Relaxed structures: Fd-3m Ag2MoO4(110) on Fd-3m Si(110)

1 cell of Ag2MoO4(110) on 3 of Si(110), with [1-10] along [1-1-2]; the film is strained by +1.8% and +1.8% in the plane and −2.2% along its normal. The learned potential PET-MAD placed the film on the substrate, for up to three pairs of terminations. DFT then relaxed up to 6 Å on each side of the interface, with the rest of the substrate held and the rest of the film rigid, and the same atoms of each slab alone.

The interface (24 Ag, 6 H, 12 Mo, 48 O and 72 Si atoms), relaxed in r2SCAN+rVV10:
162
Lattice="3.8403 5.431 0 -7.6806 5.431 0 0 0 56" pbc="T T F"
H 0.008 2.223 6.706
H -5.749 4.58 6.705
H -1.909 4.58 6.705
H 1.932 4.58 6.705
H -3.832 7.654 6.706
H 0.008 7.654 6.706
Si 0.008 1.355 7.922
Si -5.753 5.451 7.921
Si -1.913 5.451 7.921
Si 1.927 5.451 7.921
Si -3.832 6.786 7.922
Si 0.008 6.786 7.922
Si -3.835 2.723 9.822
Si 0.006 2.723 9.822
Si -5.754 4.077 9.82
Si -1.914 4.077 9.82
Si 1.927 4.077 9.82
Si -3.835 8.154 9.822
Si 0.004 1.359 11.734
Si -5.758 5.435 11.735
Si -1.918 5.435 11.735
Si 1.922 5.435 11.735
Si -3.836 6.79 11.734
Si 0.004 6.79 11.734
Si -3.84 2.716 13.649
Si 0 2.716 13.649
Si -5.76 4.073 13.649
Si -1.92 4.073 13.649
Si 1.92 4.073 13.649
Si -3.84 8.146 13.649
Si 0 1.358 15.569
Si -5.76 5.431 15.569
Si -1.92 5.431 15.569
Si 1.92 5.431 15.569
Si -3.84 6.789 15.569
Si 0 6.789 15.569
Si -3.84 2.716 17.489
Si 0 2.716 17.489
Si -5.76 4.073 17.489
Si -1.92 4.073 17.489
Si 1.92 4.073 17.489
Si -3.84 8.146 17.489
Si 0 1.358 19.409
Si -5.76 5.431 19.409
Si -1.92 5.431 19.409
Si 1.92 5.431 19.409
Si -3.84 6.789 19.409
Si 0 6.789 19.409
Si -3.84 2.716 21.329
Si 0 2.716 21.329
Si -5.76 4.073 21.329
Si -1.92 4.073 21.329
Si 1.92 4.073 21.329
Si -3.84 8.146 21.329
Si 0 1.358 23.249
Si -5.76 5.431 23.249
Si -1.92 5.431 23.249
Si 1.92 5.431 23.249
Si -3.84 6.789 23.249
Si 0 6.789 23.249
Si -3.841 2.719 25.154
Si -0.001 2.726 25.151
Si -1.921 4.071 25.168
Si 1.924 4.075 25.202
Si -3.839 8.137 25.2
Si -1.923 9.493 25.152
Si 0.005 1.365 27.062
Si -5.768 5.441 27.051
Si -1.911 5.412 27.1
Si 1.913 5.441 27.134
Si -3.823 6.767 27.136
Si -0.013 6.783 27.059
Si -3.903 2.762 28.932
Si 0.082 2.637 29.016
Si -1.875 3.979 28.976
Si -5.816 4.157 28.997
Si -3.884 8.187 29.038
Si 1.95 4.103 29.137
Ag -5.633 6.368 30.326
O -0.147 7.193 30.276
Ag -0.861 0.634 30.448
O -1.876 4.86 30.403
Ag -4.614 8.788 31.529
O -1.705 2.355 31.919
Mo -0.76 7.822 31.944
O -4.271 4.099 31.953
Mo -1.343 4.069 32.026
O -2.476 7.577 32.054
O 0.364 4.265 32.166
Ag -4.209 6.074 33.151
Ag 2.027 5.779 33.298
O -0.041 7.036 33.347
O -2.098 4.784 33.448
O -5.855 7.515 33.506
O -3.833 9.872 33.487
O -0.744 2 34.879
O -5.153 4.426 34.936
Mo 0.937 2.582 34.96
Ag -2.959 3.183 35.026
O -3.047 7.54 35.014
Mo -3.001 9.307 34.963
O 0.945 4.351 35.059
Ag -1.066 5.967 35.138
O -5.964 7.38 36.441
O -3.803 9.927 36.437
Ag -3.921 5.936 36.571
Ag 1.837 5.936 36.571
O -1.879 4.496 36.706
O -0.195 7.379 36.708
O -1.077 2.107 38.171
Mo -1.063 3.891 38.17
O -4.844 4.335 38.166
O 0.591 4.521 38.169
Ag -6.798 5.936 38.168
O -2.671 7.353 38.167
Mo -1.017 7.982 38.169
Ag -4.878 8.65 38.169
O -1.883 4.496 39.631
O -0.203 7.38 39.635
Ag -3.923 5.936 39.765
Ag 1.84 5.936 39.765
O -5.955 7.379 39.902
O -3.799 9.927 39.9
O -0.751 1.922 41.361
Mo 0.903 2.551 41.363
Ag -2.958 3.219 41.363
O 0.916 4.335 41.36
O -5.17 4.521 41.363
Ag -1.038 5.936 41.362
O -2.998 7.538 41.365
Mo -2.983 9.322 41.364
O -5.964 7.38 42.829
O -3.803 9.927 42.825
Ag -3.921 5.936 42.959
Ag 1.837 5.936 42.959
O -1.879 4.496 43.094
O -0.195 7.379 43.096
Mo -1.041 3.904 44.541
O -4.9 4.371 44.453
O -2.759 7.391 44.471
Mo -1.091 8.018 44.497
O -1.055 2.122 44.587
O 0.638 4.497 44.574
Ag -6.872 5.855 44.648
Ag -4.827 8.75 44.653
O -1.925 4.551 45.937
Ag -3.898 5.919 46.036
O -0.281 7.464 45.954
Ag 2.174 5.718 46.18
O -5.869 7.325 46.317
O -3.172 9.498 46.523
O -0.809 1.975 47.642
O 0.884 4.359 47.626
Mo 0.871 2.573 47.701
Ag -2.719 2.998 47.703
Ag -0.718 5.821 47.702
Mo -2.391 8.98 48.031
O -4.518 4.17 48.14
O -2.372 7.162 48.188
Ag -4.29 6.272 48.85
O -6.075 7.493 49.19
O -3.296 9.635 49.307

The strained slab of Fd-3m Ag2MoO4(110) alone (24 Ag, 12 Mo and 48 O atoms), relaxed in r2SCAN+rVV10:
84
Lattice="3.8403 5.431 0 -7.6806 5.431 0 0 0 33.6" pbc="T T F"
O -1.21 4.472 7.315
O -0.253 7.498 7.387
Ag 1.74 6.671 7.714
O -0.07 1.942 8.022
Mo -0.288 3.695 8.508
O 1.351 4.515 8.598
Ag -6.377 5.855 8.77
O -2.741 7.441 8.827
Ag -4.618 8.541 8.834
Mo -1.045 7.985 8.858
O -4.816 4.338 9.021
O -1.161 3.865 10.039
O -0.202 7.226 10.255
Ag -3.76 5.883 10.416
Ag 1.891 5.94 10.52
O -6.013 7.49 10.569
O -3.751 10.05 10.586
Ag -2.882 3.337 11.796
Ag -1.147 5.83 11.911
O -3.014 7.553 11.9
Mo 0.819 2.572 12.029
O -5.092 4.45 12.027
Mo -2.946 9.337 11.995
O -0.836 1.902 12.067
O 0.836 4.347 12.115
O -5.974 7.368 13.436
O -3.813 9.915 13.432
Ag -3.931 5.924 13.566
Ag 1.827 5.924 13.566
O -1.889 4.484 13.701
O -0.205 7.367 13.703
O -1.087 2.095 15.166
Mo -1.073 3.88 15.165
O -4.854 4.323 15.161
O 0.581 4.509 15.165
Ag -6.808 5.925 15.163
O -2.681 7.341 15.162
Mo -1.027 7.97 15.164
Ag -4.888 8.638 15.164
O -1.893 4.484 16.626
O -0.213 7.368 16.63
Ag -3.933 5.924 16.76
Ag 1.83 5.924 16.76
O -5.965 7.367 16.897
O -3.809 9.915 16.895
O -0.761 1.91 18.356
Mo 0.893 2.539 18.358
Ag -2.968 3.207 18.358
O 0.906 4.323 18.356
O -5.18 4.509 18.359
Ag -1.048 5.925 18.358
O -3.007 7.526 18.361
Mo -2.994 9.31 18.359
O -5.974 7.368 19.825
O -3.813 9.915 19.821
Ag -3.931 5.924 19.954
Ag 1.827 5.924 19.954
O -1.889 4.484 20.089
O -0.205 7.367 20.091
O -4.91 4.359 21.449
Mo -1.051 3.892 21.536
O -2.769 7.38 21.466
Mo -1.101 8.007 21.492
O -1.065 2.11 21.582
O 0.628 4.486 21.569
Ag -6.882 5.843 21.644
Ag -4.837 8.738 21.648
O -1.935 4.539 22.932
O -0.291 7.453 22.95
Ag -3.908 5.907 23.032
Ag 2.164 5.706 23.175
O -5.879 7.313 23.312
O -3.182 9.487 23.518
O -0.82 1.963 24.637
O 0.874 4.347 24.622
Mo 0.861 2.561 24.696
Ag -2.729 2.986 24.699
Ag -0.728 5.809 24.697
Mo -2.401 8.968 25.026
O -4.528 4.158 25.136
O -2.382 7.15 25.183
Ag -4.3 6.26 25.845
O -6.085 7.481 26.185
O -3.306 9.623 26.303
